Relaxed structures: P-3m1 SrMg2Bi2(0001) on Fm-3m Rb2SnCl6(111)

7 cells of SrMg2Bi2(0001) on 3 of Rb2SnCl6(111), with [5-4-10] along [1-21]; the film is strained by −3.3% and −3.3% in the plane and +2.2% along its normal. The learned potential PET-MAD placed the film on the substrate, for up to three pairs of terminations. DFT then relaxed up to 6 Å on each side of the interface, with the rest of the substrate held and the rest of the film rigid, and the same atoms of each slab alone.

The interface (42 Bi, 72 Cl, 42 Mg, 24 Rb, 12 Sn and 21 Sr atoms), relaxed in r2SCAN+rVV10:
213
Lattice="0 12.2751 0 -10.6306 -6.1376 0 0 0 60.48" pbc="T T F"
Cl -8.894 -5.128 7.436
Cl -7.088 -2.009 7.434
Cl -8.83 1.005 7.441
Cl -5.35 1.01 7.436
Cl -1.743 1.005 7.441
Cl -3.544 4.129 7.434
Cl -5.286 7.142 7.441
Cl -1.807 7.147 7.436
Cl -0.001 10.267 7.434
Rb -3.544 -2.046 7.603
Rb -7.087 4.092 7.603
Rb 0 4.092 7.603
Sn -10.629 -6.138 8.815
Sn -7.085 0 8.815
Sn -3.542 6.137 8.815
Rb -7.087 -4.09 10.334
Cl -8.804 -0.993 10.262
Cl -5.37 -0.992 10.265
Cl -7.09 1.983 10.265
Rb -3.543 2.048 10.334
Cl -0.003 1.983 10.265
Cl -8.913 5.146 10.265
Cl -5.26 5.145 10.262
Cl -1.826 5.146 10.265
Cl -3.546 8.121 10.265
Rb 0 8.186 10.334
Cl -1.716 11.283 10.262
Cl -8.815 -3.094 13.244
Cl -5.359 -3.094 13.244
Rb -7.087 0 13.207
Rb 0 0 13.207
Cl -3.543 0.051 13.244
Cl -8.903 3.043 13.244
Cl -5.271 3.043 13.244
Cl -1.816 3.043 13.244
Rb -3.543 6.138 13.207
Cl -7.087 6.189 13.244
Cl 0 6.189 13.244
Cl -1.728 9.181 13.244
Sn -7.087 -4.092 14.654
Sn -3.543 2.046 14.654
Sn 0 8.183 14.654
Cl -8.815 -5.089 16.065
Cl -7.087 -2.097 16.065
Rb -3.543 -2.046 16.101
Cl -8.903 1.048 16.065
Cl -5.271 1.048 16.065
Cl -1.816 1.048 16.065
Cl -3.543 4.041 16.065
Rb -7.087 4.092 16.101
Rb 0 4.092 16.101
Cl -5.359 7.186 16.065
Cl -1.728 7.186 16.065
Cl 0 10.178 16.065
Rb -7.087 -4.092 18.994
Cl -8.903 -1.048 19.03
Cl -5.271 -1.048 19.03
Cl -1.816 -1.048 19.03
Rb -3.543 2.046 18.994
Cl -7.087 2.097 19.03
Cl 0 2.097 19.03
Cl -8.815 5.089 19.03
Cl -5.359 5.089 19.03
Cl -1.728 5.089 19.03
Cl -3.543 8.234 19.03
Rb 0 8.183 18.994
Sn -3.543 -2.046 20.441
Sn -7.087 4.092 20.441
Sn 0 4.092 20.441
Cl -8.903 -3.043 21.851
Cl -5.271 -3.043 21.851
Cl -3.543 -0.051 21.851
Rb -7.087 0 21.887
Rb 0 0 21.887
Cl -8.815 3.094 21.851
Cl -5.359 3.094 21.851
Cl -1.728 3.094 21.851
Cl -7.087 6.086 21.851
Rb -3.543 6.138 21.887
Cl 0 6.086 21.851
Cl -1.816 9.232 21.851
Rb -10.45 -2.028 24.683
Rb -3.652 -1.894 24.691
Cl -1.663 1.121 24.731
Rb -7.151 3.917 24.685
Cl -8.788 7.038 24.748
Cl -0.105 10.254 24.72
Cl -3.516 4.155 24.833
Cl -1.939 7.297 24.843
Cl -7.08 -2.116 24.948
Cl -8.904 1.034 24.968
Cl -5.267 1.04 24.969
Cl -5.321 7.045 25.057
Sn -10.61 6.127 26.242
Sn -3.467 6.092 26.261
Sn -7.08 -0.032 26.483
Rb -3.014 2.095 27.423
Rb -0.243 8.55 27.402
Rb -7.31 7.688 27.505
Cl -1.635 5.194 27.571
Cl -4.979 5.008 27.951
Cl -3.535 7.904 28.007
Cl -2.316 -1.143 28.265
Cl -8.458 4.656 28.315
Cl -10.39 -3.618 28.362
Cl -6.016 -2.053 28.639
Cl -9.268 0.152 28.706
Cl -5.81 1.813 28.651
Mg -3.751 6.168 29.899
Mg -2.198 10.662 30.546
Mg -0.329 2.673 30.617
Mg -8.195 5.065 30.601
Mg -6.525 -2.431 30.834
Mg -9.528 0.742 30.89
Mg -5.259 1.762 30.859
Bi -2.983 3.707 31.589
Bi -6.054 6.993 31.637
Bi -1.627 7.868 31.634
Bi -0.026 12.257 31.85
Bi -9.07 -1.838 32.124
Bi -4.482 -0.748 32.095
Bi -7.696 2.668 32.122
Sr -5.528 4.436 33.909
Sr -4.058 8.77 33.92
Sr -8.559 -4.462 33.974
Sr -2.474 1.015 33.967
Sr -10.216 3.533 34.001
Sr -1.02 5.314 33.952
Sr -7.08 0.026 34.051
Bi -6.577 -2.605 36.092
Bi -9.615 0.902 36.092
Bi -5.059 1.779 36.092
Bi -0.503 2.656 36.092
Bi -8.096 5.286 36.092
Bi -3.54 6.163 36.092
Bi -2.022 10.547 36.092
Mg -10.627 -6.112 37.11
Mg -9.108 -1.728 37.11
Mg -4.553 -0.851 37.11
Mg -7.59 2.656 37.11
Mg -3.034 3.533 37.11
Mg -6.071 7.04 37.11
Mg -1.515 7.917 37.11
Mg -6.579 -2.605 39.065
Mg -9.616 0.902 39.065
Mg -5.06 1.779 39.065
Mg -0.504 2.655 39.065
Mg -8.097 5.286 39.065
Mg -3.542 6.163 39.065
Mg -2.023 10.547 39.065
Bi -10.628 -6.113 40.082
Bi -9.11 -1.729 40.082
Bi -4.554 -0.852 40.082
Bi -7.591 2.655 40.082
Bi -3.035 3.532 40.082
Bi -6.072 7.039 40.082
Bi -1.516 7.916 40.082
Sr -8.603 -4.358 42.145
Sr -7.084 0.026 42.145
Sr -2.529 0.902 42.145
Sr -10.122 3.533 42.145
Sr -5.566 4.409 42.145
Sr -1.01 5.286 42.145
Sr -4.047 8.793 42.145
Bi -6.577 -2.605 44.208
Bi -9.615 0.902 44.208
Bi -5.059 1.779 44.208
Bi -0.503 2.656 44.208
Bi -8.096 5.286 44.208
Bi -3.54 6.163 44.208
Bi -2.022 10.547 44.208
Mg -10.627 -6.112 45.226
Mg -9.108 -1.728 45.226
Mg -4.553 -0.851 45.226
Mg -7.59 2.656 45.226
Mg -3.034 3.533 45.226
Mg -6.071 7.04 45.226
Mg -1.515 7.917 45.226
Mg -6.579 -2.605 47.181
Mg -9.616 0.902 47.181
Mg -5.06 1.779 47.181
Mg -0.504 2.655 47.181
Mg -8.097 5.286 47.181
Mg -3.542 6.163 47.181
Mg -2.023 10.547 47.181
Bi -10.628 -6.113 48.198
Bi -9.11 -1.729 48.198
Bi -4.554 -0.852 48.198
Bi -7.591 2.655 48.198
Bi -3.035 3.532 48.198
Bi -6.072 7.039 48.198
Bi -1.516 7.916 48.198
Sr -8.606 -4.361 50.276
Sr -7.087 0.023 50.276
Sr -2.531 0.899 50.276
Sr -10.124 3.53 50.276
Sr -5.568 4.407 50.276
Sr -1.013 5.283 50.276
Sr -4.05 8.791 50.276
Bi -6.578 -2.606 52.447
Bi -9.615 0.901 52.447
Bi -5.059 1.778 52.447
Bi -0.503 2.655 52.447
Bi -8.096 5.285 52.447
Bi -3.54 6.162 52.447
Bi -2.022 10.546 52.447
Mg -10.628 -6.11 53.151
Mg -9.11 -1.726 53.151
Mg -4.554 -0.849 53.151
Mg -7.591 2.658 53.151
Mg -3.035 3.534 53.151
Mg -6.072 7.042 53.151
Mg -1.516 7.919 53.151

The strained slab of P-3m1 SrMg2Bi2(0001) alone (42 Bi, 42 Mg and 21 Sr atoms), relaxed in r2SCAN+rVV10:
105
Lattice="0 12.2751 0 -10.6306 -6.1376 0 0 0 35.84" pbc="T T F"
Mg -6.587 -2.615 6.911
Mg -9.624 0.893 6.911
Mg -5.069 1.769 6.911
Mg -0.512 2.646 6.911
Mg -8.105 5.276 6.91
Mg -3.55 6.154 6.911
Mg -2.032 10.537 6.911
Bi -9.117 -1.739 7.622
Bi -4.561 -0.862 7.623
Bi -0.005 0.015 7.62
Bi -7.598 2.646 7.623
Bi -3.042 3.521 7.621
Bi -6.081 7.029 7.621
Bi -1.523 7.907 7.621
Sr -8.609 -4.371 9.796
Sr -7.09 0.013 9.796
Sr -2.534 0.889 9.796
Sr -10.127 3.52 9.796
Sr -5.571 4.397 9.796
Sr -1.016 5.273 9.795
Sr -4.053 8.78 9.795
Bi -6.585 -2.618 11.871
Bi -9.622 0.889 11.871
Bi -5.066 1.766 11.871
Bi -0.51 2.643 11.871
Bi -8.104 5.273 11.871
Bi -3.548 6.15 11.871
Bi -2.029 10.534 11.871
Mg -9.116 -1.741 12.889
Mg -4.56 -0.864 12.889
Mg -0.004 0.013 12.889
Mg -7.597 2.643 12.889
Mg -3.041 3.52 12.889
Mg -6.079 7.027 12.889
Mg -1.523 7.904 12.889
Mg -6.586 -2.619 14.844
Mg -9.624 0.889 14.844
Mg -5.068 1.765 14.844
Mg -0.512 2.642 14.844
Mg -8.105 5.273 14.844
Mg -3.549 6.149 14.844
Mg -2.03 10.533 14.844
Bi -9.117 -1.742 15.861
Bi -4.561 -0.865 15.861
Bi -0.005 0.012 15.861
Bi -7.598 2.642 15.861
Bi -3.042 3.519 15.861
Bi -6.08 7.026 15.861
Bi -1.524 7.903 15.861
Sr -8.611 -4.372 17.923
Sr -7.092 0.012 17.923
Sr -2.536 0.889 17.923
Sr -10.129 3.519 17.923
Sr -5.573 4.396 17.923
Sr -1.017 5.273 17.923
Sr -4.055 8.78 17.923
Bi -6.585 -2.618 19.987
Bi -9.622 0.889 19.987
Bi -5.066 1.766 19.987
Bi -0.51 2.643 19.987
Bi -8.104 5.273 19.987
Bi -3.548 6.15 19.987
Bi -2.029 10.534 19.987
Mg -9.116 -1.741 21.005
Mg -4.56 -0.864 21.005
Mg -0.004 0.013 21.005
Mg -7.597 2.643 21.005
Mg -3.041 3.52 21.005
Mg -6.079 7.027 21.005
Mg -1.523 7.904 21.005
Mg -6.586 -2.619 22.96
Mg -9.624 0.889 22.96
Mg -5.068 1.765 22.96
Mg -0.512 2.642 22.96
Mg -8.105 5.273 22.96
Mg -3.549 6.149 22.96
Mg -2.03 10.533 22.96
Bi -9.117 -1.742 23.977
Bi -4.561 -0.865 23.977
Bi -0.005 0.012 23.977
Bi -7.598 2.642 23.977
Bi -3.042 3.519 23.977
Bi -6.08 7.026 23.977
Bi -1.524 7.903 23.977
Sr -8.613 -4.375 26.055
Sr -7.095 0.009 26.055
Sr -2.539 0.886 26.055
Sr -10.132 3.517 26.055
Sr -5.576 4.393 26.055
Sr -1.02 5.27 26.055
Sr -4.058 8.777 26.055
Bi -6.585 -2.619 28.226
Bi -9.623 0.888 28.226
Bi -5.066 1.765 28.226
Bi -0.511 2.642 28.226
Bi -8.104 5.272 28.226
Bi -3.548 6.149 28.226
Bi -2.029 10.533 28.226
Mg -9.117 -1.739 28.93
Mg -4.561 -0.863 28.93
Mg -0.005 0.014 28.93
Mg -7.599 2.645 28.93
Mg -3.043 3.521 28.93
Mg -6.08 7.028 28.93
Mg -1.524 7.905 28.93
